Relaxed structures from a DFT study of interstitial H at the perfect screw dislocation in Ge (Fd-3m)

They can include metastable forms and reference structures, such as a clean host or a free molecule. Learned potentials proposed many of the starting structures, and made any amorphous part.

The defect in the dipole's cell (Ge576H, charge -1), relaxed in r2SCAN:
577
Lattice="21.2816 -19.7002 2.0054 20.7081 19.7002 -2.014 0 0 16.0607" pbc="T T T"
Ge 30.17 10.257 -1.007
Ge 27.828 9.509 -0.764
Ge 13.87 6.898 -0.659
Ge 13.875 9.354 -0.724
Ge 25.517 6.2 -0.557
Ge 16.191 10.203 -0.585
Ge 23.175 10.289 -0.568
Ge 16.19 12.664 -0.553
Ge 25.485 13.597 -0.613
Ge 18.555 6.138 -0.487
Ge 20.869 6.984 -0.477
Ge 20.857 9.444 -0.524
Ge 23.166 12.751 -0.517
Ge 18.504 13.507 -0.475
Ge 18.588 3.68 -0.339
Ge 18.48 15.966 -0.341
Ge 20.785 16.823 -0.318
Ge 20.724 19.279 -0.063
Ge 14.193 -0.474 0.049
Ge 16.452 0.379 -0.03
Ge 23.236 0.441 -0.028
Ge 40.823 0.405 -0.007
Ge 5.839 0.473 0.08
Ge 30.083 0.554 0.265
Ge 25.746 -3.663 0.419
Ge 14.117 -2.938 0.373
Ge 5.714 2.921 0.37
Ge 36.068 3.619 0.39
Ge 33.754 2.749 0.514
Ge 28.063 -2.814 0.57
Ge 8.047 3.669 0.628
Ge 11.827 -6.294 0.744
Ge 11.838 -3.875 0.666
Ge 8.046 6.148 0.733
Ge 30.467 -6.983 0.879
Ge 31.346 6.972 0.872
Ge 31.355 9.433 0.947
Ge 10.362 9.414 1.014
Ge 9.472 -6.983 1.081
Ge 10.361 6.948 1.093
Ge 32.796 -6.214 1.234
Ge 28.991 6.286 1.215
Ge 12.703 10.176 1.242
Ge 32.799 -3.754 1.338
Ge 28.99 3.864 1.286
Ge 26.667 10.316 1.289
Ge 26.669 12.777 1.348
Ge 7.064 -2.772 1.435
Ge 12.755 2.798 1.406
Ge 15.053 6.104 1.4
Ge 17.363 9.401 1.442
Ge 24.347 9.477 1.424
Ge 15.019 13.475 1.445
Ge 22.038 6.173 1.542
Ge 17.373 6.942 1.494
Ge 24.353 7.016 1.461
Ge 19.68 10.244 1.485
Ge 19.669 12.703 1.528
Ge 21.982 13.548 1.517
Ge 4.748 -3.636 1.557
Ge 35.116 -2.947 1.585
Ge 26.711 2.924 1.593
Ge 15.074 3.643 1.553
Ge 10.757 -0.566 1.672
Ge 19.76 2.858 1.707
Ge 22.065 3.713 1.685
Ge 21.949 16.006 1.66
Ge 35.035 -0.493 1.878
Ge 26.65 0.458 1.93
Ge 17.532 -0.454 2.047
Ge 24.386 -0.392 2.011
Ge 2.295 0.441 1.982
Ge 12.975 0.369 1.965
Ge 19.826 0.405 2.003
Ge 37.338 0.369 1.978
Ge 6.974 -0.338 2.112
Ge 20.04 -16.84 2.266
Ge 22.345 -15.983 2.291
Ge 22.238 -3.697 2.311
Ge 17.595 -2.912 2.283
Ge 37.26 2.82 2.344
Ge 22.319 -13.525 2.43
Ge 19.955 -7.001 2.44
Ge 15.288 -3.757 2.384
Ge 24.544 -2.841 2.359
Ge 4.544 3.742 2.385
Ge 17.651 -12.768 2.472
Ge 24.634 -12.685 2.509
Ge 17.645 -10.306 2.525
Ge 24.634 -10.224 2.545
Ge 19.963 -9.461 2.483
Ge 15.3 -6.214 2.523
Ge 22.269 -6.155 2.453
Ge 15.33 -13.612 2.562
Ge 26.957 -6.922 2.624
Ge 10.627 -2.891 2.612
Ge 32.547 3.637 2.649
Ge 12.983 -9.498 2.732
Ge 26.95 -9.38 2.687
Ge 12.987 -7.047 2.739
Ge 29.313 -3.652 2.696
Ge 29.295 -6.125 2.816
Ge 9.201 3.007 2.762
Ge 32.542 6.108 2.796
Ge 30.114 0.585 2.891
Ge 9.104 0.597 3.046
Ge 30.173 10.269 3.013
Ge 33.992 -7.077 3.243
Ge 8.298 -6.125 3.16
Ge 30.198 2.997 3.195
Ge 11.551 6.112 3.173
Ge 8.316 -3.651 3.28
Ge 31.64 -2.917 3.324
Ge 11.553 3.641 3.316
Ge 27.838 7.04 3.279
Ge 13.868 9.391 3.305
Ge 27.838 9.494 3.265
Ge 13.876 6.927 3.368
Ge 16.192 10.212 3.435
Ge 23.171 10.28 3.448
Ge 25.481 13.584 3.399
Ge 18.547 6.131 3.528
Ge 25.523 6.202 3.462
Ge 20.863 6.978 3.539
Ge 20.854 9.437 3.492
Ge 16.183 12.671 3.467
Ge 23.164 12.74 3.496
Ge 18.497 13.516 3.545
Ge 36.288 -3.767 3.587
Ge 3.545 -2.835 3.629
Ge 16.266 2.817 3.622
Ge 25.543 3.743 3.597
Ge 38.594 -2.915 3.69
Ge 23.239 2.894 3.711
Ge 18.578 3.671 3.675
Ge 18.47 15.976 3.682
Ge 20.776 16.828 3.705
Ge 38.555 -0.456 3.933
Ge 27.991 -0.327 3.885
Ge 3.38 -0.391 3.981
Ge 21.016 -0.419 4.03
Ge 16.307 0.371 3.999
Ge 23.302 0.441 4.01
Ge 33.991 0.369 3.983
Ge 40.849 0.402 3.985
Ge 20.698 19.282 3.987
Ge 13.989 -0.49 4.103
Ge 5.638 0.461 4.064
Ge 31.784 -0.597 4.215
Ge 23.521 -16.806 4.272
Ge 18.862 -16.028 4.31
Ge 18.768 -3.731 4.307
Ge 21.075 -2.875 4.287
Ge 21.148 -12.719 4.448
Ge 18.791 -6.189 4.442
Ge 25.756 -3.634 4.429
Ge 14.114 -2.939 4.389
Ge 5.712 2.924 4.388
Ge 36.071 3.642 4.415
Ge 18.832 -13.567 4.457
Ge 25.807 -13.501 4.519
Ge 21.141 -10.258 4.493
Ge 16.478 -9.49 4.55
Ge 23.461 -9.414 4.536
Ge 16.477 -7.03 4.517
Ge 23.457 -6.951 4.486
Ge 28.074 -2.768 4.549
Ge 14.162 -12.79 4.62
Ge 25.777 -6.103 4.584
Ge 11.78 -3.687 4.643
Ge 33.755 2.798 4.558
Ge 28.128 -12.686 4.695
Ge 14.163 -10.334 4.688
Ge 28.13 -10.229 4.711
Ge 11.781 -6.166 4.746
Ge 7.992 3.86 4.684
Ge 8.001 6.28 4.763
Ge 30.468 -6.984 4.894
Ge 31.356 6.955 4.875
Ge 30.459 -9.445 4.966
Ge 10.364 9.431 5.028
Ge 31.356 9.419 4.954
Ge 9.466 -6.965 5.106
Ge 10.357 6.969 5.1
Ge 32.824 -6.299 5.223
Ge 29.035 6.168 5.225
Ge 32.829 -3.88 5.295
Ge 29.049 3.702 5.307
Ge 12.693 10.214 5.283
Ge 26.661 10.312 5.302
Ge 7.074 -2.814 5.418
Ge 15.052 6.087 5.415
Ge 24.344 9.47 5.44
Ge 26.657 12.769 5.367
Ge 12.765 2.758 5.453
Ge 17.371 6.936 5.512
Ge 24.352 7.01 5.477
Ge 17.364 9.398 5.457
Ge 19.682 10.243 5.499
Ge 19.673 12.704 5.54
Ge 15.013 13.487 5.468
Ge 21.989 13.551 5.529
Ge 4.754 -3.657 5.564
Ge 35.11 -2.941 5.586
Ge 26.726 2.919 5.6
Ge 15.082 3.621 5.573
Ge 22.037 6.17 5.555
Ge 9.073 0.551 5.688
Ge 19.758 2.857 5.717
Ge 22.064 3.711 5.694
Ge 21.96 16.012 5.672
Ge 35.189 -0.48 5.911
Ge 26.879 0.474 5.939
Ge 17.544 -0.457 6.007
Ge 6.857 -0.386 5.977
Ge 24.547 -0.375 6.02
Ge 19.83 0.402 5.98
Ge 37.445 0.372 5.992
Ge 12.853 0.324 6.131
Ge 2.289 0.439 6.053
Ge 20.046 -16.844 6.278
Ge 22.35 -15.992 6.303
Ge 22.261 -3.683 6.328
Ge 17.591 -2.912 6.287
Ge 22.326 -13.532 6.444
Ge 15.285 -3.761 6.402
Ge 24.574 -2.824 6.383
Ge 37.274 2.816 6.351
Ge 4.539 3.742 6.398
Ge 17.657 -12.755 6.49
Ge 24.641 -12.689 6.524
Ge 17.652 -10.295 6.543
Ge 19.97 -9.451 6.501
Ge 19.965 -6.992 6.459
Ge 15.301 -6.218 6.529
Ge 22.282 -6.143 6.47
Ge 15.339 -13.596 6.59
Ge 24.634 -10.23 6.559
Ge 26.954 -6.947 6.631
Ge 9.202 2.874 6.629
Ge 12.978 -9.496 6.714
Ge 26.959 -9.413 6.694
Ge 12.979 -7.036 6.701
Ge 29.282 -3.654 6.683
Ge 32.495 3.64 6.677
Ge 29.275 -6.124 6.823
Ge 10.627 -3.021 6.776
Ge 31.65 -0.572 6.792
Ge 32.528 6.108 6.816
Ge 30.172 10.248 7.023
Ge 10.725 -0.612 7.063
Ge 8.277 -6.126 7.186
Ge 31.629 -2.974 7.194
Ge 11.529 6.109 7.178
Ge 33.972 -7.028 7.301
Ge 8.276 -3.657 7.329
Ge 30.199 2.799 7.263
Ge 11.513 3.635 7.298
Ge 27.844 7.013 7.258
Ge 13.872 9.362 7.306
Ge 27.84 9.468 7.258
Ge 13.868 6.903 7.372
Ge 16.188 10.208 7.447
Ge 25.486 13.597 7.419
Ge 18.557 6.137 7.544
Ge 25.527 6.187 7.472
Ge 20.858 9.442 7.507
Ge 23.176 10.286 7.463
Ge 16.185 12.669 7.479
Ge 23.167 12.749 7.514
Ge 36.272 -3.755 7.597
Ge 3.564 -2.835 7.634
Ge 16.286 2.822 7.646
Ge 25.547 3.727 7.61
Ge 20.871 6.982 7.554
Ge 18.5 13.51 7.556
Ge 38.577 -2.909 7.716
Ge 23.237 2.89 7.719
Ge 18.591 3.679 7.691
Ge 18.473 15.969 7.69
Ge 20.779 16.824 7.714
Ge 33.797 0.296 7.825
Ge 38.523 -0.455 7.997
Ge 3.521 -0.387 8.004
Ge 20.999 -0.42 8.021
Ge 28.04 -0.311 8.043
Ge 16.45 0.377 8
Ge 23.306 0.433 7.974
Ge 40.807 0.404 8.029
Ge 20.716 19.28 7.968
Ge 14.192 -0.476 8.08
Ge 5.839 0.474 8.113
Ge 23.513 -16.803 8.298
Ge 18.869 -16.022 8.322
Ge 18.763 -3.725 8.317
Ge 21.07 -2.875 8.295
Ge 25.781 -3.641 8.447
Ge 14.116 -2.94 8.404
Ge 30.297 0.605 8.42
Ge 5.714 2.922 8.401
Ge 36.05 3.614 8.414
Ge 18.838 -13.564 8.469
Ge 25.809 -13.5 8.544
Ge 21.152 -12.718 8.459
Ge 21.145 -10.259 8.506
Ge 16.468 -7.03 8.533
Ge 23.462 -6.952 8.502
Ge 18.783 -6.185 8.455
Ge 33.736 2.735 8.521
Ge 14.146 -12.773 8.637
Ge 16.473 -9.489 8.566
Ge 23.463 -9.413 8.55
Ge 25.783 -6.108 8.596
Ge 28.098 -2.765 8.586
Ge 14.146 -10.306 8.701
Ge 11.837 -3.878 8.696
Ge 8.047 3.672 8.658
Ge 28.123 -12.662 8.762
Ge 28.126 -10.208 8.757
Ge 11.826 -6.298 8.775
Ge 8.046 6.151 8.762
Ge 30.46 -6.963 8.903
Ge 31.344 6.955 8.897
Ge 30.463 -9.432 8.983
Ge 10.36 9.421 9.04
Ge 31.354 9.419 8.977
Ge 9.472 -6.99 9.111
Ge 10.361 6.954 9.121
Ge 29.001 3.779 9.249
Ge 29.003 6.22 9.247
Ge 32.772 -6.147 9.252
Ge 32.765 -3.661 9.34
Ge 12.696 10.198 9.263
Ge 26.673 10.299 9.306
Ge 12.756 2.797 9.435
Ge 15.054 6.104 9.427
Ge 26.672 12.765 9.371
Ge 7.065 -2.773 9.466
Ge 17.373 6.942 9.523
Ge 24.36 7.009 9.488
Ge 17.363 9.401 9.471
Ge 24.351 9.47 9.452
Ge 19.68 10.244 9.514
Ge 15.01 13.488 9.473
Ge 21.982 13.548 9.546
Ge 4.749 -3.636 9.588
Ge 35.102 -2.929 9.61
Ge 26.713 2.908 9.628
Ge 15.075 3.642 9.581
Ge 22.044 6.167 9.569
Ge 19.669 12.703 9.556
Ge 10.756 -0.568 9.703
Ge 19.766 2.856 9.735
Ge 22.073 3.707 9.71
Ge 21.949 16.006 9.689
Ge 34.951 -0.478 9.873
Ge 26.703 0.437 9.924
Ge 24.426 -0.396 10.04
Ge 2.29 0.442 10.013
Ge 12.974 0.369 9.994
Ge 19.844 0.401 10.015
Ge 37.28 0.372 10.004
Ge 17.543 -0.456 10.068
Ge 6.977 -0.339 10.143
Ge 20.036 -16.84 10.299
Ge 22.342 -15.984 10.323
Ge 22.245 -3.698 10.339
Ge 17.597 -2.913 10.31
Ge 15.289 -3.758 10.413
Ge 24.554 -2.847 10.385
Ge 37.242 2.821 10.37
Ge 4.543 3.742 10.415
Ge 22.318 -13.525 10.461
Ge 17.647 -12.77 10.502
Ge 24.633 -12.684 10.539
Ge 19.963 -9.462 10.513
Ge 19.956 -7.002 10.47
Ge 22.271 -6.157 10.482
Ge 15.325 -13.615 10.592
Ge 17.644 -10.308 10.555
Ge 24.634 -10.223 10.575
Ge 15.299 -6.216 10.552
Ge 10.626 -2.893 10.642
Ge 26.951 -9.376 10.717
Ge 26.956 -6.916 10.656
Ge 29.302 -3.638 10.724
Ge 32.534 3.613 10.668
Ge 12.98 -9.504 10.761
Ge 12.986 -7.052 10.769
Ge 29.294 -6.115 10.849
Ge 9.202 3.007 10.791
Ge 32.528 6.09 10.826
Ge 30.173 10.264 11.041
Ge 9.105 0.597 11.076
Ge 8.299 -6.129 11.189
Ge 30.177 3.006 11.233
Ge 11.55 6.113 11.2
Ge 33.977 -7.047 11.257
Ge 8.316 -3.654 11.309
Ge 11.554 3.643 11.344
Ge 27.84 7.031 11.294
Ge 13.867 9.394 11.322
Ge 27.838 9.487 11.287
Ge 31.614 -2.894 11.388
Ge 13.875 6.93 11.391
Ge 25.483 13.581 11.421
Ge 25.525 6.196 11.493
Ge 20.855 9.435 11.519
Ge 16.191 10.215 11.461
Ge 23.173 10.279 11.474
Ge 16.18 12.674 11.491
Ge 23.165 12.739 11.523
Ge 36.274 -3.753 11.615
Ge 16.267 2.816 11.649
Ge 25.548 3.736 11.632
Ge 18.549 6.129 11.556
Ge 20.865 6.975 11.565
Ge 18.496 13.517 11.571
Ge 38.583 -2.91 11.72
Ge 3.544 -2.834 11.657
Ge 23.24 2.893 11.743
Ge 18.58 3.669 11.701
Ge 18.47 15.977 11.707
Ge 20.776 16.828 11.732
Ge 38.527 -0.451 11.952
Ge 3.381 -0.39 12.009
Ge 27.802 -0.413 12.002
Ge 16.312 0.369 12.021
Ge 23.294 0.437 12.022
Ge 33.954 0.378 12.033
Ge 40.831 0.402 12.011
Ge 20.697 19.282 12.007
Ge 13.992 -0.491 12.129
Ge 21.011 -0.422 12.05
Ge 5.639 0.461 12.092
Ge 29.917 0.759 12.103
Ge 23.519 -16.806 12.302
Ge 18.85 -16.031 12.34
Ge 18.766 -3.734 12.335
Ge 21.072 -2.878 12.312
Ge 14.114 -2.94 12.417
Ge 5.713 2.923 12.418
Ge 36.057 3.637 12.449
Ge 18.826 -13.571 12.487
Ge 25.806 -13.502 12.549
Ge 21.143 -12.725 12.479
Ge 21.135 -10.265 12.523
Ge 16.473 -7.034 12.547
Ge 23.445 -6.964 12.518
Ge 18.788 -6.193 12.471
Ge 25.728 -3.662 12.469
Ge 31.807 -0.65 12.469
Ge 16.473 -9.495 12.579
Ge 23.454 -9.424 12.567
Ge 25.762 -6.123 12.62
Ge 28.045 -2.828 12.602
Ge 33.733 2.802 12.593
Ge 14.15 -12.8 12.651
Ge 28.128 -12.687 12.725
Ge 14.157 -10.341 12.719
Ge 28.129 -10.229 12.74
Ge 11.781 -3.689 12.672
Ge 7.992 3.859 12.713
Ge 11.78 -6.168 12.775
Ge 8.001 6.279 12.793
Ge 30.467 -6.986 12.924
Ge 31.345 6.957 12.907
Ge 30.458 -9.447 12.996
Ge 31.356 9.421 12.986
Ge 9.466 -6.969 13.136
Ge 10.357 6.965 13.13
Ge 10.366 9.425 13.057
Ge 32.825 -6.305 13.259
Ge 32.825 -3.886 13.341
Ge 29.007 6.231 13.285
Ge 12.699 10.198 13.309
Ge 26.658 10.318 13.323
Ge 7.075 -2.815 13.446
Ge 29.033 3.786 13.364
Ge 15.052 6.088 13.44
Ge 26.656 12.773 13.392
Ge 12.766 2.759 13.481
Ge 17.372 6.935 13.538
Ge 24.35 7.014 13.503
Ge 17.364 9.398 13.483
Ge 24.343 9.474 13.468
Ge 19.682 10.243 13.526
Ge 15.018 13.483 13.497
Ge 4.755 -3.658 13.589
Ge 35.105 -2.937 13.628
H 29.796 1.192 13.604
Ge 26.726 2.919 13.645
Ge 15.083 3.621 13.6
Ge 22.036 6.171 13.584
Ge 19.673 12.704 13.566
Ge 21.99 13.551 13.556
Ge 9.074 0.551 13.717
Ge 19.755 2.858 13.747
Ge 22.061 3.712 13.724
Ge 21.961 16.012 13.698
Ge 35.189 -0.47 13.943
Ge 17.54 -0.457 14.033
Ge 6.858 -0.387 14.006
Ge 19.824 0.402 14.003
Ge 37.448 0.374 14.03
Ge 26.717 0.457 13.986
Ge 24.43 -0.386 14.087
Ge 2.288 0.439 14.078
Ge 12.856 0.325 14.158
Ge 20.04 -16.845 14.306
Ge 22.346 -15.995 14.332
Ge 17.589 -2.912 14.316
Ge 15.285 -3.761 14.431
Ge 22.24 -3.694 14.361
Ge 24.546 -2.837 14.417
Ge 37.273 2.818 14.381
Ge 4.539 3.74 14.427
Ge 22.322 -13.535 14.474
Ge 17.65 -12.76 14.521
Ge 19.963 -9.458 14.532
Ge 19.955 -6.999 14.491
Ge 22.269 -6.154 14.502
Ge 15.331 -13.602 14.621
Ge 24.638 -12.694 14.554
Ge 17.645 -10.3 14.573
Ge 24.63 -10.236 14.59
Ge 15.301 -6.219 14.559
Ge 12.977 -9.495 14.745
Ge 26.956 -9.423 14.727
Ge 12.979 -7.035 14.732
Ge 26.948 -6.959 14.666
Ge 29.271 -3.683 14.738
Ge 9.203 2.874 14.659
Ge 32.5 3.632 14.731
Ge 10.628 -3.021 14.806
Ge 29.275 -6.149 14.862
Ge 32.513 6.108 14.852
Ge 31.789 -0.684 15.057
Ge 10.727 -0.611 15.091
Ge 8.277 -6.125 15.214
Ge 11.53 6.106 15.208
Ge 33.984 -7.05 15.327
Ge 31.632 -3.083 15.301
Ge 11.514 3.633 15.328
Ge 27.818 7.068 15.301
Ge 8.276 -3.656 15.358
Ge 30.175 2.904 15.378
Ge 36.28 -3.758 15.628
Ge 25.539 3.739 15.642
Ge 38.586 -2.912 15.744
Ge 3.566 -2.836 15.661
Ge 16.283 2.825 15.676
Ge 23.227 2.896 15.754
Ge 33.889 0.307 15.931
Ge 38.546 -0.458 16.022
Ge 3.521 -0.389 16.03
Ge 20.951 -0.422 16.064
Ge 27.852 -0.384 16.064
Ge 23.513 -16.804 16.326
Ge 18.754 -3.729 16.349
Ge 21.058 -2.877 16.329
Ge 18.868 -16.023 16.352
Ge 18.836 -13.566 16.499
Ge 21.15 -12.721 16.49
Ge 21.141 -10.263 16.536
Ge 23.45 -6.962 16.533
Ge 18.778 -6.189 16.487
Ge 25.808 -13.503 16.574
Ge 16.468 -9.493 16.597
Ge 23.458 -9.421 16.581
Ge 16.463 -7.033 16.565
Ge 25.77 -6.126 16.629
Ge 14.139 -12.78 16.669
Ge 14.141 -10.31 16.732
Ge 28.122 -12.668 16.793
Ge 28.126 -10.216 16.788
Ge 30.464 -9.447 17.015
